Relaxed surfaces of OTc2N4Li4 (Pmma)

Miller indices refer to the conventional cell with roughly a = 14.4 Å, b = 2.8 Å, c = 4.8 Å. A slab's termination, or an adsorbate's site, needn't be the most stable one. Unless it was free, the lattice is the bulk crystal's, which may come from another functional.

A (301) slab (24 Li, 24 N, 6 O and 12 Tc atoms), relaxed in r2SCAN with the first 26 atoms held:
66
Lattice="2.8343 0 0 0 21.3497 0 0 0 24.9342" pbc="T T F"
N 0 0.695 10.543
N 1.417 4.153 10.625
Li 1.417 20.023 10.764
O 0 18.786 10.946
Li 1.417 17.549 11.127
N 1.417 12.069 11.266
N 0 15.527 11.348
Li 1.417 10.023 11.502
Tc 1.417 14.064 11.618
Tc 0 3.791 12.057
N 1.417 2.333 12.291
N 0 5.801 12.384
Li 0 0.928 12.644
Li 0 11.594 12.634
O 0 9.733 12.718
Li 0 7.872 12.801
Li 0 18.539 12.792
N 0 13.666 13.051
N 1.417 17.134 13.144
Tc 0 15.675 13.378
Tc 1.417 5.402 13.817
Li 1.417 9.444 13.933
N 0 3.94 14.088
N 1.417 7.398 14.17
Li 1.417 1.917 14.309
O 0 0.681 14.49
Li 1.417 15.895 6.577
O 0 15.137 7.195
Li 1.417 13.798 7.403
N 1.417 8.972 7.539
N 0 11.92 7.838
Li 1.417 6.834 7.909
Tc 1.417 10.527 8.264
N 1.417 20.499 8.477
Tc 0 0.47 8.648
N 0 2.418 8.773
O 0 6.477 9.023
Li 0 8.365 8.993
Li 0 15.135 9.017
Li 0 19.146 9.064
Li 0 4.537 9.153
N 1.417 13.824 9.578
N 0 10.283 9.694
Tc 0 12.384 9.859
Tc 1.417 2.164 10.26
Li 1.417 6.174 10.291
Li 1.417 20.76 14.614
N 1.417 15.346 14.84
N 0 18.857 14.799
Li 1.417 13.331 15.119
Tc 1.417 17.356 15.135
Tc 0 7.091 15.59
N 0 9.214 15.692
N 1.417 5.634 15.895
Li 0 4.373 16.04
Li 0 0.329 16.33
Li 0 14.963 16.272
Li 0 11.148 16.387
O 0 13.022 16.392
N 0 17.128 16.618
Tc 0 19.061 16.712
N 1.417 20.369 16.908
Tc 1.417 8.979 17.149
Li 1.417 12.667 17.501
N 0 7.677 17.57
N 1.417 10.547 17.852
